Relaxed surfaces of MgSn6Ge7Te14 (R3)

Miller indices refer to the conventional cell with roughly a = 11.4 Å, c = 21.7 Å. A slab's termination, or an adsorbate's site, needn't be the most stable one. Unless it was free, the lattice is the bulk crystal's, which may come from another functional.

A (3-1-24) slab (28 Ge, 4 Mg, 24 Sn and 56 Te atoms), relaxed in r2SCAN+rVV10 with the first 56 atoms held:
112
Lattice="9.7617 0 0 -3.5472 27.061 0 0 0 23.7787" pbc="T T F"
Ge 6.081 7.815 10.231
Sn 4.043 1.995 10.29
Te 1.21 3.002 10.315
Ge 7.969 3.919 10.266
Sn 2.152 5.864 10.256
Te -0.708 6.865 10.339
Sn 0.26 9.711 10.275
Te 7.18 10.733 10.341
Ge 4.186 11.608 10.269
Sn -1.648 13.604 10.266
Te 5.297 14.713 10.342
Ge 2.373 15.484 10.258
Mg 6.291 17.497 10.339
Te 3.486 18.429 10.32
Ge 0.332 19.397 10.299
Sn 4.306 21.302 10.275
Te 1.465 22.306 10.331
Ge -1.508 23.357 10.269
Sn 2.387 25.194 10.282
Ge 0.111 0.046 10.378
Te 3.416 8.887 10.369
Te 7.219 1.141 10.477
Te 5.312 5.026 10.472
Te 1.523 12.748 10.46
Te -0.482 16.644 10.476
Te -2.314 20.382 10.468
Te 5.578 24.347 10.473
Te -0.429 26.177 10.455
Sn 1.199 2.97 13.346
Ge 5.147 5.026 13.34
Ge 1.315 12.649 13.337
Sn 5.259 14.594 13.327
Ge -0.574 16.544 13.302
Sn 3.367 18.441 13.346
Ge -2.468 20.337 13.34
Sn 1.459 22.334 13.337
Ge 5.48 24.214 13.329
Te 0.378 0.098 13.391
Ge 6.987 1.065 13.37
Te 8.12 3.975 13.402
Sn -0.72 6.862 13.352
Ge 3.218 8.775 13.449
Sn 7.15 10.725 13.361
Te 4.317 11.731 13.386
Te 2.399 15.595 13.41
Te 6.523 17.617 13.44
Te 0.526 19.462 13.412
Te -1.358 23.442 13.413
Mg -0.363 26.226 13.41
Te 4.34 2.051 13.539
Te 2.471 6.016 13.544
Te 6.226 7.846 13.526
Te 0.564 9.87 13.548
Te -1.343 13.756 13.543
Te 4.631 21.477 13.531
Te 2.626 25.374 13.547
Te 2.236 6.051 7.226
Te 0.5 9.742 7.244
Te 4.138 2.038 7.302
Te -1.576 13.608 7.267
Te 4.384 21.365 7.258
Te 2.479 25.236 7.294
Te 0.383 0.161 7.445
Te 8.251 4.043 7.406
Te 6.123 7.992 7.395
Te 4.395 11.704 7.392
Sn 1.205 12.559 7.448
Te 2.517 15.644 7.409
Te 6.282 17.476 7.428
Te 0.63 19.492 7.427
Te -1.28 23.394 7.432
Sn 6.944 0.979 7.483
Ge 1.075 2.837 7.546
Sn 5.021 4.882 7.47
Sn -0.712 16.449 7.49
Sn -2.584 20.293 7.483
Sn 5.276 24.166 7.463
Ge -0.658 6.7 7.558
Mg 3.197 8.758 7.573
Ge 6.955 10.661 7.56
Ge 5.095 14.545 7.567
Ge 3.235 18.352 7.573
Ge 1.315 22.189 7.565
Ge -0.587 26.104 7.625
Ge 6.208 17.432 16.231
Sn 0.155 0.01 16.344
Te 7.148 1.111 16.307
Ge 4.119 1.904 16.284
Ge 2.472 5.707 16.297
Mg 6.197 7.801 16.31
Te 3.466 8.812 16.34
Ge 0.183 9.708 16.303
Te 1.398 12.693 16.307
Ge -1.671 13.593 16.291
Te -0.521 16.558 16.276
Te -2.394 20.415 16.255
Ge 4.307 21.297 16.274
Te 5.465 24.294 16.293
Ge 2.414 25.155 16.275
Te -0.188 26.299 16.325
Te 1.517 3.108 16.416
Sn 8.05 3.897 16.359
Te 5.246 5.077 16.371
Te 7.384 10.791 16.437
Sn 4.152 11.633 16.363
Te 5.509 14.735 16.391
Sn 2.246 15.485 16.371
Te 3.628 18.581 16.395
Sn 0.365 19.364 16.371
Te 1.72 22.441 16.404
Sn -1.527 23.236 16.357
Te -0.723 7.101 16.452

A (2-1-13) slab (21 Ge, 3 Mg, 18 Sn and 42 Te atoms), relaxed in r2SCAN+rVV10 with the first 28 atoms held:
84
Lattice="9.7617 0 0 3.1072 18.5869 0 0 0 27.3264" pbc="T T F"
Te 6.173 7.266 11.631
Mg 3.184 8.13 11.637
Te 10.14 9.052 11.773
Ge 6.987 10.01 11.911
Te 4.34 10.954 12.241
Sn 10.961 11.893 12.203
Te 8.12 12.875 12.424
Ge 5.147 13.921 12.536
Te 12.232 14.864 12.901
Sn 9.042 15.73 12.852
Te 6.226 16.672 13.186
Ge 3.218 17.601 13.263
Te 7.219 0.078 13.542
Sn 4.043 0.952 13.499
Te 1.21 1.94 13.69
Ge 7.969 2.853 13.793
Sn 2.152 4.773 14.104
Te 5.312 3.91 14.179
Te 9.053 5.746 14.351
Ge 6.081 6.701 14.402
Te 3.416 7.736 14.715
Sn 10.022 8.564 14.759
Te 7.18 9.56 14.993
Ge 4.186 10.435 15.066
Te 11.285 11.528 15.443
Sn 8.114 12.405 15.393
Te 5.297 13.485 15.651
Ge 12.134 14.261 15.695
Te 5.785 17.697 7.139
Te 7.265 0.788 7.272
Ge 3.744 1.619 7.648
Mg 0.235 0.366 7.675
Te 1.35 2.981 7.788
Sn 7.856 3.608 7.822
Te 5.085 4.761 7.934
Ge 2.084 5.774 8.378
Te 9.18 6.775 8.379
Sn 5.943 7.504 8.634
Te 3.176 8.581 8.736
Ge 9.883 9.406 9.048
Te 7.271 10.541 9.11
Te 11.038 12.427 9.237
Sn 4.078 11.362 9.278
Ge 7.946 13.187 9.672
Te 5.348 14.349 9.716
Ge 6.092 17.078 9.838
Sn 11.91 15.145 9.875
Te 9.096 16.186 9.855
Sn 7.008 0.342 10.229
Te 4.12 1.403 10.425
Te 3.483 18.205 10.423
Ge 1.171 2.31 10.684
Te 8.213 3.417 10.827
Sn 5.083 4.229 10.903
Te 2.218 5.397 11.105
Ge 9.045 6.127 11.076
Te 9.352 15.359 16.03
Mg 6.289 16.269 16.163
Te 3.443 17.166 16.24
Ge 10.192 18.136 16.506
Te 4.343 0.459 16.612
Sn 1.268 1.463 16.798
Te 8.107 2.414 16.808
Ge 5.14 3.511 17.161
Te 2.456 4.386 17.202
Sn 8.976 5.351 17.296
Te 6.165 6.211 17.405
Ge 3.177 7.457 17.515
Te 10.304 8.247 17.852
Sn 7.024 9.092 17.908
Te 4.264 10.027 18.006
Ge 10.977 11.032 18.133
Te 8.385 11.994 18.494
Sn 5.203 13.048 18.55
Te 2.358 13.86 18.712
Ge 9.067 14.707 18.682
Te 6.481 15.804 19.021
Sn 3.358 16.586 19.105
Ge 4.367 0.246 19.361
Te 10.307 17.846 19.46
Sn 8.235 1.933 19.727
Te 1.48 1.11 19.836
Ge 2.436 3.657 19.914
Te 5.073 2.942 19.963

A (10-11) slab (14 Ge, 2 Mg, 12 Sn and 28 Te atoms), relaxed in r2SCAN+rVV10 with the first 28 atoms held:
56
Lattice="9.7617 0 0 -3.1072 9.254 0 0 0 31.7986" pbc="T T F"
Te 3.536 8.606 11.549
Mg 6.578 2.29 11.877
Te 6.346 5.365 12.288
Ge 6.543 8.442 12.467
Te -0.378 2.183 12.803
Sn -0.26 5.194 13.1
Te -0.564 8.437 13.567
Ge 2.775 2.07 13.764
Te 2.581 5.163 14.123
Sn 2.611 8.171 14.4
Te 5.422 2.146 14.761
Ge 5.575 5.009 14.987
Te 5.445 8.101 15.404
Sn 8.563 1.867 15.658
Te -1.523 5.092 16.14
Ge -1.315 7.965 16.313
Te 1.642 1.828 16.664
Sn 1.648 4.818 16.975
Te 1.343 8.066 17.434
Ge 4.615 1.667 17.704
Te 4.465 4.789 18.085
Sn 4.503 7.772 18.248
Te 7.291 1.777 18.709
Ge 7.389 4.632 18.846
Te -2.399 7.76 19.253
Sn 0.72 1.506 19.534
Te 0.482 4.74 20.021
Ge 0.574 7.563 20.188
Te 1.571 2.712 7.281
Ge 1.699 5.38 7.647
Te 1.476 8.836 7.719
Sn 4.394 2.47 8.117
Te 4.311 5.841 8.45
Ge 4.031 8.648 8.813
Te 7.58 2.539 9.094
Sn 7.415 5.425 9.468
Ge 0.501 2.282 9.83
Te -2.495 8.754 9.762
Te 0.664 5.513 10.254
Sn 0.464 8.566 10.461
Te 3.728 2.526 11.041
Ge 3.621 5.359 11.157
Te 3.571 1.559 20.538
Mg 3.477 4.46 20.841
Te 3.307 7.655 21.254
Ge 6.604 1.373 21.633
Te 6.399 4.454 21.763
Sn 6.504 7.459 22.047
Te 9.269 1.426 22.537
Ge -0.438 4.17 22.562
Te -0.356 7.369 23.191
Sn 2.773 1.073 23.367
Te 2.464 4.396 23.558
Ge 2.325 7.162 23.765
Te 5.53 1.292 24.365
Sn 5.287 4.147 24.494

A (01-12) slab (14 Ge, 2 Mg, 12 Sn and 28 Te atoms), relaxed in r2SCAN+rVV10 with the first 21 atoms held:
56
Lattice="9.7617 0 0 0 11.3981 0 0 0 28.3136" pbc="T T F"
Te 3.589 6.491 11.522
Ge 1.793 0 11.779
Mg 6.578 5.699 11.866
Te 9.383 4.903 12.353
Te 4.45 10.577 12.549
Sn 7.61 9.755 12.819
Ge 2.775 4.077 12.856
Te 0.708 8.956 13.428
Te 5.422 3.338 13.53
Ge 3.681 8.098 13.849
Sn 8.563 2.459 13.863
Te 1.642 1.643 14.451
Te 6.346 7.269 14.543
Sn 9.502 6.524 14.908
Ge 4.615 0.724 14.965
Te 2.581 5.699 15.514
Te 7.291 0 15.67
Ge 5.575 4.923 15.924
Sn 0.72 10.582 15.965
Te 3.536 9.847 16.641
Te 8.238 4.066 16.7
Te 4.565 7.322 7.245
Te 9.238 1.75 7.356
Sn 2.23 0.897 7.852
Ge 7.092 6.53 7.956
Te 5.646 0.067 8.172
Te 0.587 5.753 8.247
Sn 3.446 5.141 8.825
Ge 8.334 11.006 8.77
Te 6.599 4.188 9.344
Te 1.615 9.832 9.368
Ge 9.355 3.498 9.542
Sn 4.541 9.102 9.592
Te 7.536 7.99 10.305
Te 2.543 2.373 10.425
Ge 0.478 7.217 10.569
Sn 5.514 1.591 10.667
Te 8.574 0.77 11.33
Sn 1.592 3.353 17.026
Ge 6.466 9.177 17.105
Te 9.24 8.211 17.821
Te 4.476 2.355 17.909
Ge 7.328 1.834 18.242
Sn 2.453 7.523 18.307
Te 5.426 6.385 18.741
Te 0.521 0.772 18.844
Mg 3.402 11.308 19.043
Ge 8.229 5.457 19.145
Te 6.472 10.563 19.655
Te 1.367 4.839 19.847
Ge 9.19 9.89 20.01
Sn 4.306 4.118 20.238
Te 7.53 3.208 20.731
Te 2.763 9.248 20.831
Ge 0.391 2.543 21.023
Sn 5.457 8.232 21.104

A (10-14) slab (21 Ge, 3 Mg, 18 Sn and 42 Te atoms), relaxed in r2SCAN+rVV10 with the first 33 atoms held:
84
Lattice="11.3981 0 0 0 15.0069 0 0 0 28.4279" pbc="T T F"
Te 8.944 4.079 11.406
Ge 7.322 6.462 11.747
Sn 7.343 13.919 11.783
Te 1.551 10.32 11.903
Te 1.633 2.832 12.09
Ge 0 5.184 12.447
Te 5.699 8.999 12.564
Mg 0 12.749 12.561
Te 5.699 1.607 12.767
Sn 4.065 11.474 13.135
Ge 4.048 3.898 13.223
Te 9.755 7.744 13.225
Te 9.828 0.288 13.419
Ge 8.075 2.798 13.826
Sn 8.158 10.221 13.821
Te 2.442 6.529 13.89
Te 2.361 14.093 14.077
Ge 0.776 1.449 14.494
Sn 0.816 8.998 14.479
Te 6.495 5.228 14.692
Te 6.52 12.91 14.79
Ge 4.975 0.289 15.2
Sn 4.874 7.739 15.181
Te 10.598 4.034 15.257
Te 10.607 11.708 15.384
Sn 8.939 6.501 15.846
Ge 9 13.991 15.844
Te 3.352 2.872 15.983
Te 3.245 10.429 16.149
Sn 1.643 5.262 16.525
Ge 1.622 12.812 16.49
Te 7.25 1.663 16.645
Te 7.332 9.181 16.832
Te 7.06 4.135 7.187
Te 7.345 11.269 7.441
Te 11.266 2.567 7.849
Ge 6.007 13.515 8.05
Te 11.29 10.094 8.073
Te 3.906 1.351 8.426
Mg 5.904 6.367 8.374
Sn 9.581 4.908 8.503
Te 4.181 8.629 8.53
Ge 9.629 12.207 8.636
Te 8.046 0.127 9.024
Sn 2.253 3.651 9.169
Ge 1.979 11.299 9.29
Te 8.149 7.783 9.403
Sn 6.323 2.569 9.597
Ge 6.343 9.918 9.702
Te 0.82 6.536 10.041
Te 0.785 13.822 9.958
Sn 10.53 1.316 10.37
Ge 10.683 8.8 10.476
Te 4.93 12.65 10.487
Te 4.861 5.281 10.806
Sn 3.242 0.105 11.003
Ge 3.266 7.605 11.011
Te 9.062 11.528 11.282
Mg 5.67 4.06 17.191
Te 11.391 0.358 17.331
Ge 5.631 11.493 17.302
Te 0.015 7.996 17.49
Te 4.049 14.104 17.863
Sn 9.775 2.807 17.992
Te 4.109 6.749 18.075
Ge 9.748 10.238 18.119
Sn 2.499 1.567 18.492
Ge 2.507 9.098 18.463
Te 8.259 13.014 18.686
Te 8.315 5.645 18.887
Sn 6.637 0.488 19.321
Ge 6.834 8.051 19.331
Te 0.864 11.665 19.336
Te 0.906 4.312 19.542
Ge 10.77 6.596 19.815
Te 4.978 3.405 19.895
Sn 10.717 14.075 19.908
Te 4.872 10.535 20.026
Ge 3.272 5.521 20.383
Sn 3.256 12.928 20.443
Te 8.935 9.341 20.678
Te 8.769 2.006 20.826
Ge 7.325 4.238 21.14
Sn 7.319 11.685 21.169
